Relaxed structures: Pnma AlO2H(100) on P63/mmc Al5C3N(0001)

4 cells of AlO2H(100) on 5 of Al5C3N(0001), with [010] along [1-100]; the film is strained by +1.5% and −4.7% in the plane and +1.0% along its normal. The learned potential PET-MAD placed the film on the substrate, for up to three pairs of terminations. DFT then relaxed up to 6 Å on each side of the interface, with the rest of the substrate held and the rest of the film rigid, and the same atoms of each slab alone.

The interface (82 Al, 30 C, 32 H, 10 N and 64 O atoms), relaxed in r2SCAN+rVV10:
218
Lattice="0 5.7543 0 -8.3056 -2.8772 0 0 0 53.76" pbc="T T F"
N -6.642 -0.003 7.18
N -3.32 -0.003 7.18
N -8.303 2.874 7.18
N -4.981 2.874 7.18
N -1.659 2.874 7.18
Al -6.643 -1.921 7.32
Al -8.304 0.956 7.32
Al -4.982 0.956 7.32
Al -1.66 0.956 7.32
Al -3.321 3.833 7.32
Al -6.643 -0.004 9.211
Al -3.321 -0.004 9.211
Al -8.304 2.873 9.211
Al -4.982 2.873 9.211
Al -1.66 2.873 9.211
C -6.642 -1.922 9.531
C -8.303 0.955 9.531
C -4.981 0.955 9.531
C -1.659 0.955 9.531
C -3.32 3.833 9.531
Al -6.644 -1.918 11.443
Al -4.983 0.959 11.443
Al -1.661 0.959 11.443
Al -3.322 3.836 11.443
Al 0 3.836 11.443
C -6.644 0 12.433
C -3.322 0 12.433
C 0 0 12.433
C -4.983 2.877 12.433
C -1.661 2.877 12.433
Al -4.983 -0.959 13.424
Al -6.644 1.918 13.424
Al -3.322 1.918 13.424
Al 0 1.918 13.424
Al -1.661 4.795 13.424
C -4.983 -0.959 15.34
C -6.644 1.918 15.34
C -3.322 1.918 15.34
C 0 1.918 15.34
C -1.661 4.795 15.34
Al -6.644 0 15.632
Al -3.322 0 15.632
Al 0 0 15.632
Al -4.983 2.877 15.632
Al -1.661 2.877 15.632
Al -4.983 -0.959 17.622
N -6.644 0 17.622
N -3.322 0 17.622
N 0 0 17.622
Al -6.644 1.918 17.622
Al -3.322 1.918 17.622
Al 0 1.918 17.622
N -4.983 2.877 17.622
N -1.661 2.877 17.622
Al -1.661 4.795 17.622
Al -6.644 0 19.612
Al -3.322 0 19.612
Al 0 0 19.612
Al -4.983 2.877 19.612
Al -1.661 2.877 19.612
C -4.983 -0.959 19.904
C -6.644 1.918 19.904
C -3.322 1.918 19.904
C 0 1.918 19.904
C -1.661 4.795 19.904
Al -4.962 -0.951 21.817
Al -6.641 1.902 21.828
Al -3.346 1.917 21.827
Al -0.02 1.93 21.809
Al -1.641 4.794 21.821
C -6.641 0.021 22.79
C -3.325 -0.02 22.84
C -0.004 0.003 22.789
C -4.967 2.868 22.841
C -1.667 2.888 22.81
Al -6.672 -1.856 23.729
Al -1.661 0.978 23.798
Al -3.297 3.825 23.805
Al -4.973 0.888 23.877
Al -0.002 3.816 23.854
C -6.662 -1.83 25.615
C -1.62 0.997 25.693
C -3.356 3.898 25.729
C -4.954 0.975 25.842
Al -5.103 2.887 25.782
C -0.004 3.874 25.787
Al -8.274 -2.836 25.877
Al -6.656 0.026 26.178
Al -3.23 0.087 26.207
Al -1.621 2.862 26.192
H -3.467 3.441 26.725
O -2.148 2.792 28.004
O -6.699 -0.124 28.215
O -2.711 -0.096 28.182
O -6.687 2.744 28.329
H -7.645 -0.113 28.541
H -7.652 2.735 28.533
H -3.588 -0.121 28.676
Al -1.713 1.38 29.093
Al -1.692 4.163 29.119
Al -5.852 -1.594 29.218
Al -5.826 1.349 29.192
O -0.656 -0.105 29.562
O -4.784 -0.125 29.651
O -4.744 2.766 29.655
O -0.582 2.763 29.727
O -2.714 1.326 30.615
O -2.714 4.212 30.621
O -6.872 -1.558 30.685
O -6.867 1.327 30.675
Al -7.891 -0.113 31.215
Al -3.736 -0.108 31.187
Al -7.926 2.763 31.159
Al -3.732 2.767 31.155
H -1.57 1.334 31.649
H -1.564 4.199 31.65
H -5.714 -1.558 31.686
H -5.714 1.343 31.67
O -4.77 -1.545 32.034
O -4.771 1.328 32.031
O -0.64 1.312 32.037
O -0.632 4.219 32.034
O -7.202 -0.119 33.016
O -3.049 -0.119 33.016
O -7.202 2.758 33.016
O -3.049 2.758 33.016
H -6.269 -0.087 33.409
H -2.117 -0.087 33.409
H -6.269 2.79 33.409
H -2.117 2.79 33.409
Al -8.246 -1.547 33.859
Al -8.246 1.33 33.859
Al -4.093 1.33 33.859
Al -4.093 4.207 33.859
O -5.122 -0.108 34.409
O -0.969 -0.108 34.409
O -5.122 2.769 34.409
O -0.969 2.769 34.409
O -7.199 -1.549 35.38
O -7.199 1.328 35.38
O -3.046 1.328 35.38
O -3.046 4.205 35.38
Al -6.171 -0.112 35.928
Al -2.018 -0.112 35.928
Al -6.171 2.766 35.928
Al -2.018 2.766 35.928
H -4.202 1.345 36.371
H -0.049 1.345 36.371
H -4.202 4.223 36.371
H -0.049 4.223 36.371
O -5.129 -1.565 36.772
O -5.129 1.313 36.772
O -0.976 1.313 36.772
O -0.976 4.19 36.772
O -6.848 -0.108 37.75
O -2.696 -0.108 37.75
O -6.848 2.77 37.75
O -2.696 2.77 37.75
H -7.778 -0.132 38.144
H -3.625 -0.132 38.144
H -7.778 2.745 38.144
H -3.625 2.745 38.144
Al -5.804 -1.559 38.594
Al -5.804 1.318 38.594
Al -1.651 1.318 38.594
Al -1.651 4.195 38.594
O -4.779 -0.122 39.148
O -0.626 -0.122 39.148
O -4.779 2.755 39.148
O -0.626 2.755 39.148
O -6.855 -1.563 40.112
O -6.855 1.314 40.112
O -2.702 1.314 40.112
O -2.702 4.191 40.112
Al -7.88 -0.123 40.665
Al -3.727 -0.123 40.665
Al -7.88 2.754 40.665
Al -3.727 2.754 40.665
H -5.701 -1.582 41.113
H -5.701 1.296 41.113
H -1.548 1.296 41.113
H -1.548 4.173 41.113
O -4.772 -1.547 41.509
O -4.772 1.33 41.509
O -0.619 1.33 41.509
O -0.619 4.207 41.509
O -7.197 -0.12 42.487
O -3.044 -0.12 42.487
O -7.197 2.758 42.487
O -3.044 2.758 42.487
H -6.259 -0.118 42.853
H -2.106 -0.118 42.853
H -6.259 2.759 42.853
H -2.106 2.759 42.853
Al -8.228 -1.556 43.349
Al -8.228 1.321 43.349
Al -4.075 1.321 43.349
Al -4.075 4.198 43.349
O -5.108 -0.118 43.862
O -0.955 -0.118 43.862
O -5.108 2.76 43.862
O -0.955 2.76 43.862
O -7.222 -1.556 44.873
O -7.222 1.321 44.873
O -3.069 1.321 44.873
O -3.069 4.199 44.873
Al -6.144 -0.117 45.322
Al -1.991 -0.117 45.322
Al -6.144 2.76 45.322
Al -1.991 2.76 45.322
O -5.464 -1.556 46.386
O -5.464 1.321 46.386
O -1.311 1.321 46.386
O -1.311 4.198 46.386
H -4.523 -1.559 46.592
H -4.523 1.318 46.592
H -0.371 1.318 46.592
H -0.371 4.195 46.592

The strained slab of Pnma AlO2H(100) alone (32 Al, 32 H and 64 O atoms), relaxed in r2SCAN+rVV10:
128
Lattice="0 5.7543 0 -8.3056 -2.8772 0 0 0 32" pbc="T T F"
H -7.279 2.78 6.537
H -3.107 2.778 6.51
O -6.434 2.779 6.99
O -2.282 2.78 6.999
O -6.62 -0.097 7.103
O -2.458 -0.097 7.086
H -7.585 -0.098 7.241
H -3.423 -0.096 7.231
Al -5.834 -1.538 8.086
Al -5.833 1.343 8.086
Al -1.678 1.331 8.084
Al -1.678 4.229 8.083
O -4.738 -0.097 8.52
O -0.593 -0.097 8.534
O -4.777 2.78 8.582
O -0.61 2.78 8.564
O -6.867 -1.532 9.555
O -6.866 1.339 9.556
O -2.713 1.343 9.553
O -2.714 4.218 9.551
Al -7.898 -0.096 10.08
Al -3.742 -0.096 10.072
Al -7.897 2.781 10.061
Al -3.745 2.781 10.068
H -5.717 -1.533 10.575
H -5.715 1.347 10.575
H -1.565 1.346 10.577
H -1.565 4.218 10.577
O -4.777 -1.528 10.933
O -4.776 1.337 10.933
O -0.625 1.341 10.934
O -0.625 4.222 10.934
O -7.199 -0.104 11.912
O -3.046 -0.104 11.912
O -7.199 2.773 11.912
O -3.046 2.773 11.912
H -6.267 -0.071 12.306
H -2.114 -0.071 12.306
H -6.267 2.806 12.306
H -2.114 2.806 12.306
Al -8.244 -1.531 12.755
Al -8.244 1.346 12.755
Al -4.091 1.346 12.755
Al -4.091 4.223 12.755
O -5.119 -0.092 13.305
O -0.967 -0.092 13.305
O -5.119 2.785 13.305
O -0.967 2.785 13.305
O -7.196 -1.533 14.276
O -7.196 1.344 14.276
O -3.043 1.344 14.276
O -3.043 4.221 14.276
Al -6.168 -0.096 14.825
Al -2.015 -0.096 14.825
Al -6.168 2.782 14.825
Al -2.015 2.781 14.825
H -4.199 1.361 15.268
H -0.046 1.361 15.268
H -4.199 4.238 15.268
H -0.046 4.238 15.268
O -5.126 -1.549 15.668
O -5.126 1.328 15.668
O -0.973 1.328 15.668
O -0.973 4.205 15.668
O -6.846 -0.092 16.646
O -2.693 -0.092 16.646
O -6.846 2.785 16.646
O -2.693 2.785 16.646
H -7.775 -0.116 17.04
H -3.622 -0.116 17.04
H -7.775 2.761 17.04
H -3.622 2.761 17.04
Al -5.802 -1.543 17.49
Al -5.802 1.334 17.49
Al -1.649 1.334 17.49
Al -1.649 4.211 17.49
O -4.776 -0.107 18.044
O -0.623 -0.107 18.044
O -4.776 2.771 18.044
O -0.623 2.771 18.044
O -6.852 -1.547 19.009
O -6.852 1.33 19.009
O -2.699 1.33 19.009
O -2.699 4.207 19.009
Al -7.877 -0.107 19.562
Al -3.724 -0.107 19.562
Al -7.877 2.77 19.562
Al -3.724 2.77 19.562
H -5.698 -1.566 20.01
H -5.698 1.311 20.01
H -1.545 1.311 20.01
H -1.545 4.189 20.01
O -4.769 -1.532 20.406
O -4.769 1.346 20.406
O -0.616 1.346 20.406
O -0.616 4.223 20.406
O -7.194 -0.104 21.384
O -3.041 -0.104 21.384
O -7.194 2.773 21.384
O -3.041 2.773 21.384
H -6.256 -0.102 21.75
H -2.103 -0.102 21.75
H -6.256 2.775 21.75
H -2.103 2.775 21.75
Al -8.225 -1.54 22.245
Al -8.225 1.337 22.245
Al -4.072 1.337 22.245
Al -4.072 4.214 22.245
O -5.105 -0.102 22.759
O -0.952 -0.102 22.759
O -5.105 2.775 22.759
O -0.952 2.775 22.759
O -7.219 -1.54 23.769
O -7.219 1.337 23.769
O -3.066 1.337 23.769
O -3.066 4.214 23.769
Al -6.141 -0.101 24.218
Al -1.989 -0.101 24.218
Al -6.141 2.776 24.218
Al -1.989 2.776 24.218
O -5.461 -1.54 25.283
O -5.461 1.337 25.283
O -1.308 1.337 25.283
O -1.308 4.214 25.283
H -4.521 -1.543 25.489
H -4.521 1.334 25.489
H -0.368 1.334 25.489
H -0.368 4.211 25.489

The interface (82 Al, 30 C, 32 H, 10 N and 64 O atoms), relaxed in r2SCAN+rVV10:
218
Lattice="0 5.7543 0 -8.3056 -2.8772 0 0 0 53.76" pbc="T T F"
Al -6.645 -0.001 7.129
Al -3.323 -0.001 7.129
Al -4.984 2.876 7.129
Al -1.662 2.876 7.129
Al -0.001 5.753 7.129
C -4.984 -0.96 7.372
C -6.645 1.917 7.372
C -3.323 1.917 7.372
C -0.001 1.917 7.372
C -1.662 4.794 7.372
Al -8.302 -0.961 9.314
Al -4.98 -0.961 9.314
Al -6.641 1.916 9.314
Al -3.319 1.916 9.314
Al -1.658 4.793 9.314
C -6.644 -0.002 10.321
C -3.321 -0.002 10.321
C -4.983 2.875 10.321
C -1.66 2.875 10.321
C 0.001 5.753 10.321
Al -6.644 -1.919 11.305
Al -4.983 0.958 11.305
Al -1.661 0.958 11.305
Al -3.322 3.835 11.305
Al 0 3.835 11.305
C -6.644 -1.918 13.219
C -4.983 0.959 13.219
C -1.661 0.959 13.219
C -3.322 3.836 13.219
C 0 3.836 13.219
Al -6.644 0 13.511
Al -3.322 0 13.511
Al 0 0 13.511
Al -4.983 2.877 13.511
Al -1.661 2.877 13.511
Al -6.644 -1.918 15.501
N -6.644 0 15.501
N -3.322 0 15.501
N 0 0 15.501
Al -4.983 0.959 15.501
Al -1.661 0.959 15.501
N -4.983 2.877 15.501
N -1.661 2.877 15.501
Al -3.322 3.836 15.501
Al 0 3.836 15.501
Al -6.644 0 17.492
Al -3.322 0 17.492
Al 0 0 17.492
Al -4.983 2.877 17.492
Al -1.661 2.877 17.492
C -6.644 -1.918 17.784
C -4.983 0.959 17.784
C -1.661 0.959 17.784
C -3.322 3.836 17.784
C 0 3.836 17.784
Al -6.644 -1.918 19.699
Al -4.983 0.959 19.699
Al -1.661 0.959 19.699
Al -3.322 3.836 19.699
Al 0 3.836 19.699
C -6.644 0 20.691
C -3.322 0 20.691
C 0 0 20.691
C -4.983 2.877 20.691
C -1.661 2.877 20.691
Al -8.3 -0.971 21.693
Al -4.986 -0.971 21.698
Al -6.641 1.92 21.659
Al -3.327 1.921 21.693
Al -1.65 4.806 21.688
C -6.631 1.912 23.548
C -8.294 -0.976 23.611
C -4.982 -0.977 23.625
C -3.318 1.921 23.615
C -1.644 4.81 23.605
Al -6.643 0.041 23.913
Al -3.304 0.004 23.908
Al -8.257 2.834 23.942
Al -5.005 2.829 23.947
Al -1.659 2.895 23.896
Al -4.962 -0.972 25.703
Al -0.02 1.908 25.694
N -6.654 -0.014 25.936
N -3.337 -0.005 25.943
Al -3.273 1.917 25.851
N -1.624 2.89 25.892
Al -1.644 4.794 25.875
N -8.29 -2.869 25.997
N -4.948 2.877 26.009
Al -6.625 1.922 26.203
H -6.63 -0.726 27.36
H -3.032 -0.933 27.818
O -6.541 1.851 28.221
O -2.14 4.714 28.193
O -6.309 -0.999 28.284
O -2.421 1.803 28.353
H -7.472 1.844 28.592
H -3.35 1.789 28.698
Al -1.522 3.236 29.248
Al -5.654 3.315 29.237
Al -5.641 0.359 29.307
Al -1.496 0.403 29.262
O -4.612 1.833 29.709
O -0.45 1.828 29.732
O -0.418 4.692 29.727
O -4.575 -1.054 29.811
O -2.534 0.384 30.748
O -6.693 3.264 30.719
O -2.535 3.258 30.743
O -6.692 0.398 30.751
Al -7.726 -1.049 31.235
Al -3.551 -1.057 31.277
Al -7.721 1.83 31.27
Al -3.569 1.825 31.27
H -5.538 0.387 31.782
H -1.382 0.389 31.751
H -5.535 3.263 31.756
H -1.383 3.267 31.754
O -4.596 0.397 32.132
O -0.443 0.387 32.118
O -4.601 3.25 32.129
O -0.446 3.268 32.122
O -7.018 -1.058 33.103
O -7.018 1.819 33.103
O -2.866 1.819 33.103
O -2.866 4.696 33.103
H -6.086 -1.026 33.496
H -6.086 1.851 33.496
H -1.933 1.851 33.496
H -1.933 4.729 33.496
Al -8.063 -2.486 33.946
Al -8.063 0.391 33.946
Al -3.91 0.391 33.946
Al -3.91 3.268 33.946
O -4.939 -1.046 34.496
O -4.939 1.831 34.496
O -0.786 1.831 34.496
O -0.786 4.708 34.496
O -7.015 0.39 35.467
O -2.862 0.39 35.467
O -7.015 3.267 35.467
O -2.862 3.267 35.467
Al -5.988 -1.05 36.016
Al -5.988 1.827 36.016
Al -1.835 1.827 36.016
Al -1.835 4.704 36.016
H -8.171 -2.47 36.459
H -8.171 0.407 36.459
H -4.019 0.407 36.459
H -4.019 3.284 36.459
O -4.946 0.374 36.859
O -0.793 0.374 36.859
O -4.946 3.251 36.859
O -0.793 3.251 36.859
O -6.665 -1.046 37.837
O -6.665 1.831 37.837
O -2.512 1.831 37.837
O -2.512 4.708 37.837
H -7.594 -1.07 38.231
H -3.442 -1.07 38.231
H -7.594 1.807 38.231
H -3.442 1.807 38.231
Al -5.621 0.379 38.681
Al -1.468 0.379 38.681
Al -5.621 3.257 38.681
Al -1.468 3.257 38.681
O -4.596 -1.061 39.235
O -4.596 1.816 39.235
O -0.443 1.816 39.235
O -0.443 4.693 39.235
O -6.671 0.376 40.199
O -2.519 0.376 40.199
O -6.671 3.253 40.199
O -2.519 3.253 40.199
Al -7.697 -1.061 40.752
Al -3.544 -1.061 40.752
Al -7.697 1.816 40.752
Al -3.544 1.816 40.752
H -5.517 0.357 41.201
H -1.365 0.357 41.201
H -5.517 3.234 41.201
H -1.365 3.234 41.201
O -4.588 0.391 41.596
O -0.436 0.391 41.596
O -4.588 3.268 41.596
O -0.436 3.268 41.596
O -7.013 -1.058 42.574
O -7.013 1.819 42.574
O -2.861 1.819 42.574
O -2.861 4.696 42.574
H -6.076 -1.057 42.941
H -6.076 1.821 42.941
H -1.923 1.821 42.941
H -1.923 4.698 42.941
Al -8.044 -2.495 43.436
Al -8.044 0.382 43.436
Al -3.892 0.382 43.436
Al -3.892 3.259 43.436
O -4.924 -1.056 43.95
O -4.924 1.821 43.95
O -0.772 1.821 43.95
O -0.772 4.698 43.95
O -7.039 0.383 44.96
O -2.886 0.383 44.96
O -7.039 3.26 44.96
O -2.886 3.26 44.96
Al -5.961 -1.055 45.409
Al -5.961 1.822 45.409
Al -1.808 1.822 45.409
Al -1.808 4.699 45.409
O -5.281 0.382 46.474
O -1.128 0.382 46.474
O -5.281 3.26 46.474
O -1.128 3.26 46.474
H -4.34 0.38 46.679
H -0.187 0.38 46.679
H -4.34 3.257 46.679
H -0.187 3.257 46.679
